Relaxed surfaces of Tb2Ge2O7 (Fd-3m)

Miller indices refer to the conventional cell with roughly a = 9.9 Å. A slab's termination, or an adsorbate's site, needn't be the most stable one. Unless it was free, the lattice is the bulk crystal's, which may come from another functional.

A (331) slab (20 Ge, 70 O and 20 Tb atoms), relaxed in r2SCAN with the first 43 atoms held:
110
Lattice="7.032 0 0 3.516 15.3259 0 0 0 27.2338" pbc="T T F"
Ge 3.516 5.646 11.509
Ge 7.032 5.646 11.509
Tb 5.274 13.309 11.509
Ge 8.79 13.309 11.509
O 5.274 4.91 11.683
O 3.172 12.178 12.129
O 7.376 12.178 12.129
O 1.758 2.49 12.253
O 5.274 2.017 12.365
Tb 3.516 0.807 12.65
Tb 7.032 0.807 12.65
O 3.86 7.181 12.6
O 6.688 7.181 12.6
Ge 5.274 8.47 12.65
Tb 8.79 8.47 12.65
O 3.86 9.758 12.699
O 6.688 9.758 12.699
O 5.274 14.923 12.935
O 8.79 14.449 13.047
O 3.172 4.761 13.171
O 7.376 4.761 13.171
O 5.274 12.029 13.617
Ge 1.758 3.63 13.79
Tb 5.274 3.63 13.79
Ge 3.516 11.293 13.79
Ge 7.032 11.293 13.79
O 8.79 10.556 13.964
O 3.172 2.499 14.41
O 7.376 2.499 14.41
O 5.274 8.136 14.534
O 1.758 7.663 14.646
Tb 3.516 6.453 14.931
Tb 7.032 6.453 14.931
O 3.172 12.827 14.882
O 7.376 12.827 14.882
Tb 5.274 14.116 14.931
Ge 8.79 14.116 14.931
O 3.86 0.079 14.981
O 6.688 0.079 14.981
O 5.274 5.243 15.216
O 1.758 4.77 15.328
O 3.86 10.407 15.452
O 6.688 10.407 15.452
O 1.758 6.159 7.657
O 5.274 6.524 7.796
Tb 3.537 5.043 8.207
Tb 7.011 5.043 8.207
O 5.274 3.67 8.287
O 1.758 3.358 8.5
O 3.773 8.861 8.736
O 6.775 8.861 8.736
O 5.274 0.327 8.811
O 5.274 14.874 9.047
Ge 5.274 7.814 9.13
Tb 8.79 7.765 9.122
Ge 3.52 0.093 9.43
Ge 7.028 0.093 9.43
O 3.83 6.52 9.907
O 6.718 6.52 9.907
O 5.274 11.816 10.009
O 8.79 12.245 10.01
Ge 1.758 3.001 10.249
O 3.243 1.621 10.259
O 7.305 1.621 10.259
Tb 5.274 3.005 10.283
Tb 3.549 10.535 10.312
Tb 6.999 10.535 10.312
O 3.211 4.115 10.482
O 7.337 4.115 10.482
O 8.79 9.328 10.693
O 5.274 8.823 10.814
O 7.303 14.479 10.913
O 10.277 14.479 10.913
O 1.758 6.352 11.408
O 5.274 2.407 15.896
Tb 8.79 9.455 15.945
Ge 5.274 9.348 15.96
Ge 3.538 1.623 16.085
Ge 7.01 1.623 16.085
O 1.758 0.919 16.282
O 3.818 8.139 16.631
O 6.73 8.139 16.631
O 8.79 13.676 16.791
Ge 1.758 4.365 17.052
O 5.274 13.412 17.083
O 3.165 3.213 17.157
O 7.383 3.213 17.157
Tb 5.274 4.327 17.278
O 3.136 5.639 17.45
O 7.412 5.639 17.45
O 5.274 10.359 17.554
Tb 3.513 12.183 17.636
Tb 7.035 12.183 17.636
O 3.91 0.758 17.678
O 6.638 0.758 17.678
O 8.79 10.777 17.713
Ge 3.606 7.284 18.193
Ge 6.942 7.284 18.193
Ge 8.79 14.856 18.165
Tb 5.274 15.157 18.312
O 5.274 6.424 18.365
O 8.79 7.788 18.414
O 7.343 13.994 18.96
O 10.237 13.994 18.96
Ge 5.274 9.919 19.317
O 3.901 8.521 19.47
O 6.647 8.521 19.47
Tb 8.79 9.757 19.587
O 3.82 10.982 19.648
O 6.728 10.982 19.648

A (211) slab (24 Ge, 84 O and 24 Tb atoms), relaxed in r2SCAN:
132
Lattice="7.032 0 0 0 17.2248 0 0 0 27.5598" pbc="T T F"
O 0.396 14.245 7.372
O 2.917 15.125 7.352
O 4.248 10.47 7.845
Tb 6.165 9.246 7.854
O 5.247 6.996 7.999
O 0.27 11.055 8.083
O 5.271 3.817 8.384
Ge 1.736 14.083 8.446
Tb 5.585 14.099 8.44
O 1.069 7.891 8.506
Ge 3.325 16.382 8.48
O 5.046 16.36 8.514
O 1.731 3.736 8.584
Ge 5.28 5.523 8.853
Tb 1.72 5.899 8.879
O 3.166 13.085 9.033
O 2.985 0.7 9.242
Ge 3.784 11.231 9.354
O 5.359 12.173 9.545
O 0.333 0.546 9.63
Tb 0.055 2.833 9.627
Tb 3.472 2.978 9.675
Ge 0.081 11.577 9.765
O 0.565 13.445 9.785
O 2.246 15.51 9.762
O 3.785 5.427 9.863
O 6.74 5.379 9.89
O 6.461 9.588 10.038
O 3.816 9.559 10.201
O 1.788 11.022 10.309
Tb 1.645 8.742 10.452
O 5.331 14.913 10.603
O 5.245 2.114 10.688
Tb 5.502 17.147 10.687
Ge 1.714 0.139 10.759
Ge 5.203 8.713 11.016
O 1.832 1.939 11.119
O 1.742 6.207 11.126
Tb 3.48 14.115 11.337
O 6.607 7.597 11.549
O 3.887 7.561 11.583
O 3.86 11.917 11.636
O 6.761 11.875 11.671
Ge 3.502 5.741 11.798
Ge 7.021 5.757 11.775
O 3.183 16.801 11.822
O 0.356 3.866 11.88
O 3.162 3.901 11.882
Tb 6.91 14.25 11.924
O 0.442 16.619 11.928
O 5.275 5.25 12.305
O 5.255 9.623 12.551
Ge 1.764 2.869 12.727
O 1.716 9.293 12.663
Tb 1.84 11.465 12.686
O 1.837 13.698 12.714
Tb 5.376 2.826 12.755
Ge 5.254 11.524 12.81
O 5.33 0.378 13.141
O 5.26 13.382 13.226
O 0.371 1.801 13.472
O 3.216 1.871 13.505
O 0.33 6.17 13.54
O 3.155 6.153 13.552
Ge 3.552 0.003 13.694
Tb 3.477 8.577 13.771
Tb 6.993 8.648 13.789
Ge 0.036 17.222 13.865
O 3.846 11.055 14.02
O 6.671 11.072 14.007
O 3.887 15.424 14.087
O 6.732 15.354 14.054
O 1.744 3.843 14.334
O 1.814 16.847 14.419
Ge 1.738 5.701 14.749
O 5.353 3.527 14.846
Tb 1.86 14.399 14.805
Ge 5.28 14.356 14.833
Tb 5.356 5.76 14.874
O 5.232 7.932 14.897
O 1.739 7.602 15.009
O 1.759 11.975 15.255
O 3.958 0.606 15.632
Tb 3.394 2.975 15.636
O 6.699 0.424 15.738
O 6.678 13.324 15.678
O 3.872 13.359 15.68
Ge 3.505 11.468 15.785
Ge 7.018 11.483 15.762
O 0.344 5.308 15.924
O 3.245 5.35 15.888
O 3.091 9.628 16.01
O 0.371 9.664 15.977
Tb 6.996 3.11 16.222
O 5.258 11.018 16.434
O 5.348 15.285 16.44
Ge 1.687 8.512 16.544
Ge 5.23 17.086 16.801
Tb 1.986 0.078 16.873
O 1.729 15.111 16.871
O 1.815 2.311 16.956
Tb 5.161 8.483 17.108
O 5.304 6.203 17.25
O 0.3 7.666 17.359
O 2.945 7.636 17.522
O 0.269 11.797 17.696
O 3.224 11.846 17.669
O 5.762 1.714 17.797
O 4.081 3.78 17.775
Ge 3.597 5.648 17.795
Tb 6.988 14.247 17.884
Tb 3.571 14.391 17.933
O 3.849 16.678 17.93
O 1.843 5.051 18.015
Ge 0.268 5.994 18.206
O 6.501 16.525 18.318
O 6.682 4.14 18.527
Tb 5.236 11.326 18.68
Ge 1.764 11.701 18.707
O 1.53 0.865 19.045
O 5.247 13.489 18.975
Ge 6.841 0.843 19.08
Tb 2.069 3.126 19.12
Ge 5.252 3.141 19.113
O 4.585 9.334 19.054
O 1.755 13.408 19.176
O 3.786 6.17 19.477
O 1.731 10.228 19.56
O 0.732 6.755 19.715
Tb 2.649 7.979 19.706
O 6.433 2.1 20.208
O 3.912 2.98 20.188

A (331) slab (20 Ge, 70 O and 20 Tb atoms), relaxed in r2SCAN with the first 44 atoms held:
110
Lattice="7.032 0 0 3.516 15.3259 0 0 0 26.6634" pbc="T T F"
O 1.758 6.383 11.335
Ge 3.516 5.646 11.509
Ge 7.032 5.646 11.509
Tb 5.274 13.309 11.509
Ge 8.79 13.309 11.509
O 5.274 4.91 11.683
O 3.172 12.178 12.129
O 7.376 12.178 12.129
O 1.758 2.49 12.253
O 5.274 2.017 12.365
Tb 3.516 0.807 12.65
Tb 7.032 0.807 12.65
O 3.86 7.181 12.6
O 6.688 7.181 12.6
Ge 5.274 8.47 12.65
Tb 8.79 8.47 12.65
O 3.86 9.758 12.699
O 6.688 9.758 12.699
O 5.274 14.923 12.935
O 8.79 14.449 13.047
O 3.172 4.761 13.171
O 7.376 4.761 13.171
O 5.274 12.029 13.617
Ge 1.758 3.63 13.79
Tb 5.274 3.63 13.79
Ge 3.516 11.293 13.79
Ge 7.032 11.293 13.79
O 8.79 10.556 13.964
O 3.172 2.499 14.41
O 7.376 2.499 14.41
O 5.274 8.136 14.534
O 1.758 7.663 14.646
Tb 3.516 6.453 14.931
Tb 7.032 6.453 14.931
O 3.172 12.827 14.882
O 7.376 12.827 14.882
Tb 5.274 14.116 14.931
Ge 8.79 14.116 14.931
O 3.86 0.079 14.981
O 6.688 0.079 14.981
O 5.274 5.243 15.216
O 1.758 4.77 15.328
O 3.86 10.407 15.452
O 6.688 10.407 15.452
O 1.758 6.083 7.656
O 5.274 6.411 7.784
O 3.217 11.611 7.934
O 7.331 11.611 7.934
Tb 5.274 12.796 7.972
O 7.388 14.065 8.1
O 10.192 14.065 8.1
O 5.274 3.618 8.239
Tb 3.513 4.917 8.225
Tb 7.035 4.917 8.225
Ge 8.79 12.657 8.229
O 1.758 3.315 8.486
O 3.798 8.725 8.687
O 6.75 8.725 8.687
Tb 1.758 7.658 9.118
Ge 5.274 7.673 9.137
O 5.274 0.736 9.244
O 5.274 14.71 9.307
Ge 7.122 15.299 9.381
Ge 10.458 15.299 9.381
O 3.849 6.489 9.893
O 6.699 6.489 9.893
O 5.274 11.852 9.882
O 8.79 12.269 10.002
Tb 3.546 10.444 10.085
Tb 7.002 10.444 10.085
Tb 5.274 2.829 10.22
O 0.363 1.532 10.257
O 3.153 1.532 10.257
Ge 1.758 2.878 10.252
O 3.202 4.087 10.471
O 7.346 4.087 10.471
O 8.79 9.336 10.629
O 5.274 8.824 10.774
O 7.349 14.436 10.962
O 10.231 14.436 10.962
O 5.274 2.39 15.924
Tb 8.79 9.47 15.992
Ge 3.528 1.566 16.088
Ge 7.02 1.566 16.088
Ge 5.274 9.436 16.088
O 1.758 0.897 16.288
O 3.762 8.15 16.733
O 6.786 8.15 16.733
O 8.79 13.701 16.725
Ge 1.758 4.281 17.018
O 5.274 13.439 17.004
O 3.163 3.163 17.164
O 7.385 3.163 17.164
Tb 5.274 4.205 17.224
Tb 3.506 12.114 17.317
Tb 7.042 12.114 17.317
O 3.189 5.574 17.399
O 7.359 5.574 17.399
O 5.274 10.537 17.576
O 8.79 10.878 17.592
O 3.912 0.713 17.693
O 6.636 0.713 17.693
Ge 3.49 7.174 18.201
Ge 7.058 7.174 18.201
Ge 8.79 14.766 18.171
Tb 5.274 15.069 18.321
O 5.274 6.751 18.737
O 1.758 7.579 18.765
O 3.227 13.866 18.887
O 7.321 13.866 18.887

A (110) slab (12 Ge, 42 O and 12 Tb atoms), relaxed in r2SCAN with the first 22 atoms held:
66
Lattice="7.032 0 0 0 9.9447 0 0 0 24.5139" pbc="T T F"
O 0.344 1.243 11.206
O 3.172 1.243 11.206
O 3.86 8.702 11.206
O 6.688 8.702 11.206
Ge 1.758 2.486 11.55
Tb 5.274 2.486 11.55
Tb 1.758 7.459 11.55
Ge 5.274 7.459 11.55
O 0.344 3.729 11.894
O 3.172 3.729 11.894
O 3.86 6.215 11.894
O 6.688 6.215 11.894
Tb 0 0 13.308
Tb 3.516 0 13.308
O 5.274 1.243 13.308
O 1.758 1.73 13.308
O 5.274 4.216 13.308
Ge 0 4.972 13.308
Ge 3.516 4.972 13.308
O 1.758 5.729 13.308
O 5.274 8.215 13.308
O 1.758 8.702 13.308
O 0.312 3.518 7.673
O 3.204 3.518 7.673
O 3.828 6.427 7.673
O 6.72 6.427 7.673
Tb 5.274 2.248 8.017
Tb 1.758 7.696 8.017
Ge 1.758 2.509 8.237
Ge 5.274 7.436 8.237
O 0.398 1.217 8.42
O 3.118 1.217 8.42
O 3.914 8.727 8.42
O 6.634 8.727 8.42
Tb 0 4.972 9.437
Tb 3.516 4.972 9.437
O 5.274 3.627 9.639
O 1.758 6.318 9.639
Ge 0 0 9.768
Ge 3.516 0 9.768
O 5.274 0.783 9.801
O 1.758 9.162 9.801
O 1.758 3.317 9.861
O 5.274 6.628 9.861
O 0.315 3.75 14.71
O 3.201 3.75 14.71
O 3.831 6.195 14.71
O 6.717 6.195 14.71
Ge 1.758 2.611 15.1
Tb 5.274 2.631 15.063
Tb 1.758 7.314 15.063
Ge 5.274 7.334 15.1
O 0.264 1.304 15.431
O 3.252 1.304 15.431
O 3.78 8.64 15.431
O 6.768 8.64 15.431
Ge 0 0 16.617
Ge 3.516 0 16.617
Tb 0 4.972 16.72
Tb 3.516 4.972 16.72
O 1.758 3.355 16.767
O 5.274 6.59 16.767
O 5.274 3.691 16.929
O 1.758 6.254 16.929
O 5.274 0.369 17.168
O 1.758 9.576 17.168

A (111) slab (8 Ge, 28 O and 8 Tb atoms), relaxed in r2SCAN with the first 18 atoms held:
44
Lattice="7.032 0 0 -3.516 6.0899 0 0 0 25.4278" pbc="T T F"
Tb 0 2.03 10.998
Tb 3.516 2.03 10.998
Ge -1.758 5.075 10.998
Tb 1.758 5.075 10.998
O 5.274 1.015 11.715
O 1.758 0.618 11.996
O -0.344 4.258 11.996
O 3.86 4.258 11.996
O 0.344 2.229 13.432
O 3.172 2.229 13.432
O 1.758 4.678 13.432
Ge 1.758 1.015 13.868
Tb 5.274 1.015 13.868
Ge 0 4.06 13.868
Ge 3.516 4.06 13.868
O -1.758 3.442 14.305
O -3.172 5.891 14.305
O -0.344 5.891 14.305
O 1.758 0.607 7.612
O -0.353 4.264 7.612
O 3.869 4.264 7.612
Tb 1.758 3.045 7.866
O -0.357 1.824 8.222
O 3.873 1.824 8.222
Ge -1.758 3.131 8.159
O 1.758 5.488 8.222
Ge -3.442 6.047 8.159
Ge -0.074 6.047 8.159
O 1.758 3.045 9.99
O -1.758 3.42 9.962
O -3.191 5.902 9.962
O -0.325 5.902 9.962
O 1.758 1.411 15.66
O 0.343 3.862 15.66
O 3.173 3.862 15.66
O 5.274 1.015 15.96
Ge 1.758 3.045 16.803
Tb -1.758 3.07 16.805
Tb -3.494 6.077 16.805
Tb -0.022 6.077 16.805
O 0.276 2.189 17.588
O 3.24 2.189 17.588
O 1.758 4.756 17.588
O -1.758 5.075 17.558
